Relaxed structures from a DFT study of HNMe2 adsorbed on amorphous Si3N4 with 4.3 NH2 and 4.3 NH per nm²

They can include metastable forms and reference structures, such as a clean host or a free molecule. Learned potentials proposed many of the starting structures, and made any amorphous part.

A slab (C2H35N47Si31), relaxed in r2SCAN+rVV10 with the first 39 atoms held:
115
Lattice="10.7284 0 0 0.5929 10.8538 0 0 0 30" pbc="T T F"
H 2.188 4.547 5
H 5.754 2.33 5.18
H 10.494 4.261 5.169
H 3.997 7.335 5.398
H 6.981 8.052 5.417
H 3.483 2.948 5.589
H 6.258 10.457 5.727
H 5.228 4.859 5.786
Si 1.007 4.577 5.898
H 1.956 8.568 6.009
H 10.335 1.802 6.179
N 3.734 6.919 6.282
Si 5.192 1.868 6.478
N 3.711 2.662 6.536
N 8.811 6.255 6.483
H 2.967 10.382 6.474
N 5.474 0.144 6.553
H 8.732 0.884 6.606
H 11.187 8.916 6.608
N 0.959 6.191 6.706
Si 7.428 7.49 6.714
N 8.138 0.096 6.828
Si 4.791 5.75 6.882
Si 2.231 7.385 6.867
N 10.335 8.554 7.019
N 1.193 3.546 7.276
Si 10.277 6.88 7.401
N 3.258 10.443 7.433
Si 10.619 2.415 7.501
N 6.178 6.616 7.522
Si 6.697 0.455 7.707
N 6.376 2.136 7.84
Si 2.889 3.427 7.774
Si 9.291 9.658 7.783
Si 8.696 4.95 7.914
N 7.897 8.588 7.904
N 9.094 3.269 7.985
N 3.942 4.813 8.137
N 2.371 7.853 8.543
Si 2.246 0.801 8.604
N 0.53 1.136 8.579
Si 3.462 9.268 8.646
Si 7.491 3.033 8.838
N 9.791 5.976 8.787
N 7.276 4.751 8.9
N 3.072 2.266 8.992
N 4.971 8.656 9.002
Si 6.624 8.932 9.008
Si 6.404 6.203 9.217
N 7.12 10.533 9.339
N 9.69 10.471 9.318
Si 3.908 5.09 9.82
N 3.378 10.575 9.802
Si 10.564 0.216 9.944
Si 1.992 7.098 10.121
N 6.936 7.642 10.148
N 4.994 6.276 10.224
N 2.296 5.354 10.284
Si 10.049 5.756 10.445
N 7.763 2.454 10.455
Si 8.449 10.284 10.486
Si 3.635 2.445 10.615
N 4.632 3.784 10.606
Si 4.767 7.949 10.629
N 10.514 4.109 10.785
N 0.404 7.051 10.765
N 1.007 9.68 10.762
N 4.704 1.241 11.211
Si 9.414 2.783 11.25
N 3.077 8.009 11.152
N 10.445 1.359 11.28
N 8.96 8.817 11.324
Si 4.279 10.712 11.263
Si 1.441 4.261 11.373
Si 10.642 8.561 11.441
Si 6.413 1.728 11.507
H 5.027 4.062 11.495
N 8.749 6.035 11.524
N 2.205 2.702 11.573
Si 7.899 7.489 11.558
N 5.21 9.304 11.701
N 7.253 0.267 11.849
H 6.174 9.623 11.782
H 8.498 5.254 12.124
Si 2.182 9.257 12.134
Si 1.236 1.412 12.22
N 2.302 0.018 12.336
H 7.606 0.026 12.762
N 6.214 2.714 12.9
N 8.969 3.269 12.861
N 1.494 4.942 12.96
N 6.974 7.399 13.008
N 0.733 8.733 12.967
H 6.763 3.544 13.058
H 1.02 5.829 13.071
H 5.296 2.759 13.312
H 3.524 6.674 13.253
H 6.364 8.149 13.29
H 8.423 2.606 13.398
H 9.807 3.474 13.394
H 4.249 8.958 13.404
H 1.222 4.3 13.694
H 0.743 8.045 13.706
N 0.744 1.88 13.823
H 7.451 7.001 13.804
N 3.344 8.696 13.814
H 10.691 1.346 14.181
C 3.4 7.268 14.154
H 1.496 1.826 14.499
H 2.467 6.971 14.632
H 3.179 10.554 14.751
H 4.22 7.066 14.851
C 3.096 9.503 15.013
H 2.085 9.306 15.372
H 3.807 9.254 15.808

A slab (C2H35N47Si31), relaxed in r2SCAN+rVV10 with the first 39 atoms held:
115
Lattice="10.7284 0 0 0.5929 10.8538 0 0 0 30" pbc="T T F"
H 2.188 4.547 5
H 5.754 2.33 5.18
H 10.494 4.261 5.169
H 3.997 7.335 5.398
H 6.981 8.052 5.417
H 3.483 2.948 5.589
H 6.258 10.457 5.727
H 5.228 4.859 5.786
Si 1.007 4.577 5.898
H 1.956 8.568 6.009
H 10.335 1.802 6.179
N 3.734 6.919 6.282
Si 5.192 1.868 6.478
N 3.711 2.662 6.536
N 8.811 6.255 6.483
H 2.967 10.382 6.474
N 5.474 0.144 6.553
H 8.732 0.884 6.606
H 11.187 8.916 6.608
N 0.959 6.191 6.706
Si 7.428 7.49 6.714
N 8.138 0.096 6.828
Si 4.791 5.75 6.882
Si 2.231 7.385 6.867
N 10.335 8.554 7.019
N 1.193 3.546 7.276
Si 10.277 6.88 7.401
N 3.258 10.443 7.433
Si 10.619 2.415 7.501
N 6.178 6.616 7.522
Si 6.697 0.455 7.707
N 6.376 2.136 7.84
Si 2.889 3.427 7.774
Si 9.291 9.658 7.783
Si 8.696 4.95 7.914
N 7.897 8.588 7.904
N 9.094 3.269 7.985
N 3.942 4.813 8.137
N 2.371 7.853 8.543
Si 2.264 0.795 8.616
N 0.542 1.14 8.559
Si 3.486 9.26 8.629
Si 7.495 3.03 8.838
N 9.798 5.966 8.788
N 7.276 4.743 8.897
N 3.075 2.264 9.002
N 4.979 8.627 8.994
Si 6.636 8.921 9.037
Si 6.42 6.202 9.217
N 7.104 10.532 9.341
N 9.647 10.53 9.308
Si 3.918 5.093 9.821
N 3.427 10.559 9.807
Si 10.527 0.271 9.893
Si 1.971 7.068 10.1
N 7.008 7.601 10.117
N 5.005 6.281 10.237
N 2.295 5.343 10.269
N 7.787 2.458 10.458
Si 10.034 5.751 10.45
Si 8.431 10.333 10.502
Si 3.655 2.451 10.627
N 4.636 3.793 10.601
Si 4.722 7.942 10.618
N 0.967 9.684 10.601
N 10.521 4.115 10.816
N 0.391 7.05 10.761
N 3.041 7.996 11.138
N 4.742 1.268 11.24
N 10.484 1.359 11.266
Si 9.434 2.774 11.27
N 8.969 8.855 11.341
Si 4.379 10.707 11.261
Si 1.454 4.263 11.386
Si 10.641 8.575 11.411
Si 6.455 1.764 11.538
H 5.094 4.026 11.476
N 8.743 6.046 11.533
N 2.227 2.707 11.594
Si 7.908 7.521 11.56
N 5.251 9.281 11.598
Si 2.146 9.371 11.827
N 7.386 0.376 11.893
Si 1.268 1.402 12.227
H 8.531 5.313 12.2
N 2.942 10.838 12.312
H 5.861 9.167 12.402
H 7.857 10.653 12.714
N 6.199 2.842 12.838
N 9.009 3.204 12.903
N 0.862 8.816 12.867
N 1.541 4.988 12.958
N 7.036 7.689 13.036
H 1.001 5.835 13.085
H 3.574 6.521 13.126
H 6.911 3.458 13.197
H 6.162 7.171 13.204
H 8.576 2.446 13.419
H 5.409 2.706 13.446
H 9.851 3.457 13.41
H 0.977 8.143 13.61
H 1.373 4.347 13.723
N 0.782 1.816 13.839
N 4.311 6.644 13.817
H 4.434 4.572 13.948
H 7.615 7.655 13.865
H 3.903 8.693 14.006
H 10.711 1.282 14.159
H 1.53 1.669 14.508
C 4.405 5.432 14.614
C 4.007 7.807 14.635
H 5.323 5.449 15.211
H 3.089 7.687 15.234
H 3.554 5.302 15.3
H 4.832 7.99 15.331

A slab (C2H35N47Si31), relaxed in r2SCAN+rVV10 with the first 39 atoms held:
115
Lattice="10.7284 0 0 0.5929 10.8538 0 0 0 30" pbc="T T F"
H 2.188 4.547 5
H 5.754 2.33 5.18
H 10.494 4.261 5.169
H 3.997 7.335 5.398
H 6.981 8.052 5.417
H 3.483 2.948 5.589
H 6.258 10.457 5.727
H 5.228 4.859 5.786
Si 1.007 4.577 5.898
H 1.956 8.568 6.009
H 10.335 1.802 6.179
N 3.734 6.919 6.282
Si 5.192 1.868 6.478
N 3.711 2.662 6.536
N 8.811 6.255 6.483
H 2.967 10.382 6.474
N 5.474 0.144 6.553
H 8.732 0.884 6.606
H 11.187 8.916 6.608
N 0.959 6.191 6.706
Si 7.428 7.49 6.714
N 8.138 0.096 6.828
Si 4.791 5.75 6.882
Si 2.231 7.385 6.867
N 10.335 8.554 7.019
N 1.193 3.546 7.276
Si 10.277 6.88 7.401
N 3.258 10.443 7.433
Si 10.619 2.415 7.501
N 6.178 6.616 7.522
Si 6.697 0.455 7.707
N 6.376 2.136 7.84
Si 2.889 3.427 7.774
Si 9.291 9.658 7.783
Si 8.696 4.95 7.914
N 7.897 8.588 7.904
N 9.094 3.269 7.985
N 3.942 4.813 8.137
N 2.371 7.853 8.543
Si 2.25 0.8 8.606
N 0.532 1.133 8.576
Si 3.469 9.268 8.64
Si 7.492 3.032 8.836
N 9.796 5.971 8.784
N 7.275 4.748 8.897
N 3.073 2.265 8.994
N 4.974 8.641 8.995
Si 6.63 8.93 9.021
Si 6.414 6.204 9.218
N 7.123 10.532 9.344
N 9.691 10.467 9.324
Si 3.91 5.096 9.821
N 3.396 10.573 9.798
Si 10.566 0.217 9.943
Si 1.975 7.096 10.114
N 6.975 7.625 10.135
N 5.006 6.279 10.245
N 2.293 5.356 10.278
Si 10.045 5.749 10.44
N 7.769 2.452 10.451
Si 8.452 10.304 10.5
Si 3.643 2.448 10.615
N 4.633 3.789 10.596
Si 4.728 7.951 10.618
N 10.517 4.109 10.792
N 0.39 7.053 10.765
N 1.013 9.683 10.761
N 3.055 7.997 11.146
N 4.719 1.253 11.221
N 10.46 1.363 11.272
Si 9.42 2.777 11.251
Si 4.303 10.718 11.258
Si 1.446 4.262 11.374
Si 10.65 8.57 11.448
N 8.967 8.838 11.361
Si 6.428 1.742 11.523
H 5.064 4.042 11.476
N 8.73 6.022 11.5
Si 7.922 7.502 11.546
N 2.215 2.708 11.575
N 5.181 9.289 11.671
N 7.332 0.331 11.868
H 6.114 9.436 12.028
Si 2.193 9.264 12.129
Si 1.247 1.413 12.215
H 8.546 5.289 12.178
N 2.316 0.023 12.326
H 8.027 10.751 12.771
N 6.199 2.761 12.881
N 8.979 3.24 12.873
N 1.503 4.946 12.961
N 7.044 7.634 13.036
N 0.749 8.736 12.97
H 6.83 3.505 13.133
H 1.018 5.827 13.075
H 6.276 6.99 13.184
H 5.296 2.804 13.324
H 3.483 6.665 13.267
H 8.487 2.522 13.394
H 9.825 3.448 13.395
H 4.277 8.929 13.376
H 1.24 4.3 13.695
H 0.769 8.044 13.705
N 0.754 1.87 13.822
N 3.371 8.698 13.805
H 7.634 7.629 13.858
H 10.702 1.327 14.172
C 3.4 7.276 14.163
H 1.506 1.8 14.497
H 2.471 7.003 14.666
H 3.265 10.571 14.716
H 4.226 7.065 14.851
C 3.164 9.527 14.997
H 2.155 9.36 15.379
H 3.887 9.276 15.78

A slab (C2H35N47Si31), relaxed in r2SCAN+rVV10 with the first 39 atoms held:
115
Lattice="10.7284 0 0 0.5929 10.8538 0 0 0 30" pbc="T T F"
H 2.188 4.547 5
H 5.754 2.33 5.18
H 10.494 4.261 5.169
H 3.997 7.335 5.398
H 6.981 8.052 5.417
H 3.483 2.948 5.589
H 6.258 10.457 5.727
H 5.228 4.859 5.786
Si 1.007 4.577 5.898
H 1.956 8.568 6.009
H 10.335 1.802 6.179
N 3.734 6.919 6.282
Si 5.192 1.868 6.478
N 3.711 2.662 6.536
N 8.811 6.255 6.483
H 2.967 10.382 6.474
N 5.474 0.144 6.553
H 8.732 0.884 6.606
H 11.187 8.916 6.608
N 0.959 6.191 6.706
Si 7.428 7.49 6.714
N 8.138 0.096 6.828
Si 4.791 5.75 6.882
Si 2.231 7.385 6.867
N 10.335 8.554 7.019
N 1.193 3.546 7.276
Si 10.277 6.88 7.401
N 3.258 10.443 7.433
Si 10.619 2.415 7.501
N 6.178 6.616 7.522
Si 6.697 0.455 7.707
N 6.376 2.136 7.84
Si 2.889 3.427 7.774
Si 9.291 9.658 7.783
Si 8.696 4.95 7.914
N 7.897 8.588 7.904
N 9.094 3.269 7.985
N 3.942 4.813 8.137
N 2.371 7.853 8.543
Si 2.252 0.795 8.612
N 0.532 1.139 8.565
Si 3.474 9.262 8.638
Si 7.492 3.033 8.843
N 9.798 5.968 8.789
N 7.274 4.749 8.895
N 3.071 2.26 8.993
N 4.975 8.64 8.993
Si 6.627 8.93 9.008
Si 6.409 6.203 9.217
N 7.1 10.532 9.336
N 9.646 10.514 9.307
Si 3.917 5.085 9.823
N 3.393 10.562 9.812
Si 10.519 0.262 9.9
Si 1.995 7.074 10.113
N 6.953 7.635 10.138
N 5.001 6.275 10.236
N 2.299 5.344 10.277
Si 10.053 5.744 10.448
N 7.777 2.468 10.463
Si 8.427 10.31 10.499
Si 3.643 2.436 10.618
N 4.632 3.777 10.6
Si 4.774 7.95 10.628
N 0.953 9.676 10.624
N 10.529 4.109 10.823
N 0.406 7.043 10.765
N 3.075 8.02 11.141
N 4.718 1.244 11.228
N 10.457 1.351 11.274
Si 9.422 2.778 11.268
N 8.959 8.822 11.326
Si 4.326 10.701 11.279
Si 1.466 4.258 11.398
Si 10.633 8.555 11.419
Si 6.433 1.734 11.53
H 5.062 4.023 11.484
N 8.737 6.021 11.512
N 2.212 2.684 11.577
Si 7.904 7.486 11.559
N 5.226 9.283 11.698
H 6.191 9.583 11.811
N 7.287 0.298 11.863
Si 2.133 9.354 11.851
Si 1.246 1.398 12.229
H 8.544 5.267 12.163
N 2.908 10.829 12.33
H 8.099 10.812 12.819
N 6.2 2.774 12.866
N 8.989 3.221 12.896
N 0.85 8.784 12.883
N 1.603 4.961 12.962
H 1.272 5.907 13.082
N 7.068 7.481 13.067
H 6.859 3.477 13.155
H 6.198 7.982 13.181
H 8.513 2.491 13.417
H 5.336 2.756 13.383
H 9.832 3.447 13.416
H 7.022 6.591 13.541
H 0.963 8.093 13.61
H 1.35 4.377 13.747
N 0.76 1.837 13.833
H 10.688 1.314 14.167
H 8.176 9.133 14.226
H 1.508 1.714 14.506
N 8.196 10.109 14.514
H 6.106 10.19 14.508
H 10.261 10.077 14.797
C 6.941 10.444 15.165
H 6.312 0.668 15.348
C 9.361 10.382 15.336
H 8.824 0.603 15.539
H 6.797 9.931 16.129
H 9.339 9.87 16.312

A slab (H28N46Si31), relaxed in r2SCAN+rVV10 with the first 39 atoms held:
105
Lattice="10.7284 0 0 0.5929 10.8538 0 0 0 26" pbc="T T F"
H 2.188 4.547 5
H 5.754 2.33 5.18
H 10.494 4.261 5.169
H 3.997 7.335 5.398
H 6.981 8.052 5.417
H 3.483 2.948 5.589
H 6.258 10.457 5.727
H 5.228 4.859 5.786
Si 1.007 4.577 5.898
H 1.956 8.568 6.009
H 10.335 1.802 6.179
N 3.734 6.919 6.282
Si 5.192 1.868 6.478
N 3.711 2.662 6.536
N 8.811 6.255 6.483
H 2.967 10.382 6.474
N 5.474 0.144 6.553
H 8.732 0.884 6.606
H 11.187 8.916 6.608
N 0.959 6.191 6.706
Si 7.428 7.49 6.714
N 8.138 0.096 6.828
Si 4.791 5.75 6.882
Si 2.231 7.385 6.867
N 10.335 8.554 7.019
N 1.193 3.546 7.276
Si 10.277 6.88 7.401
N 3.258 10.443 7.433
Si 10.619 2.415 7.501
N 6.178 6.616 7.522
Si 6.697 0.455 7.707
N 6.376 2.136 7.84
Si 2.889 3.427 7.774
Si 9.291 9.658 7.783
Si 8.696 4.95 7.914
N 7.897 8.588 7.904
N 9.094 3.269 7.985
N 3.942 4.813 8.137
N 2.371 7.853 8.543
Si 2.254 0.796 8.612
N 0.534 1.143 8.567
Si 3.473 9.262 8.639
Si 7.491 3.033 8.843
N 9.797 5.968 8.789
N 7.276 4.75 8.899
N 3.075 2.261 8.994
N 4.974 8.641 8.992
Si 6.623 8.93 9.009
Si 6.405 6.203 9.218
N 7.101 10.533 9.34
N 9.648 10.518 9.304
Si 3.914 5.085 9.821
N 3.395 10.565 9.811
Si 10.522 0.264 9.9
Si 1.999 7.076 10.111
N 6.942 7.638 10.144
N 4.995 6.275 10.227
N 2.298 5.344 10.273
N 7.77 2.463 10.465
Si 10.056 5.75 10.45
Si 8.431 10.297 10.489
Si 3.64 2.438 10.621
N 4.631 3.78 10.61
Si 4.777 7.948 10.632
N 0.956 9.678 10.618
N 10.53 4.11 10.816
N 0.411 7.047 10.757
N 3.075 8.022 11.14
N 4.718 1.245 11.225
N 10.449 1.351 11.277
Si 9.422 2.785 11.27
N 8.962 8.822 11.317
Si 4.325 10.701 11.278
Si 1.465 4.26 11.395
Si 10.637 8.556 11.413
Si 6.425 1.743 11.527
H 5.023 4.057 11.502
N 8.758 6.041 11.526
N 2.208 2.684 11.575
Si 7.894 7.488 11.563
N 5.222 9.285 11.694
H 6.186 9.575 11.835
N 7.269 0.284 11.858
Si 2.133 9.356 11.851
H 8.514 5.269 12.141
Si 1.243 1.399 12.23
N 2.906 10.833 12.328
H 8.16 10.844 12.775
N 6.219 2.739 12.903
N 8.984 3.258 12.882
N 0.844 8.796 12.876
N 1.609 4.968 12.954
N 6.973 7.41 13
H 6.784 3.553 13.084
H 1.322 5.929 13.069
H 6.219 8.036 13.236
H 8.441 2.595 13.422
H 5.317 2.767 13.35
H 9.82 3.477 13.414
H 0.939 8.134 13.632
H 1.353 4.401 13.749
N 0.755 1.846 13.83
H 7.398 6.998 13.815
H 10.685 1.322 14.169
H 1.503 1.734 14.505
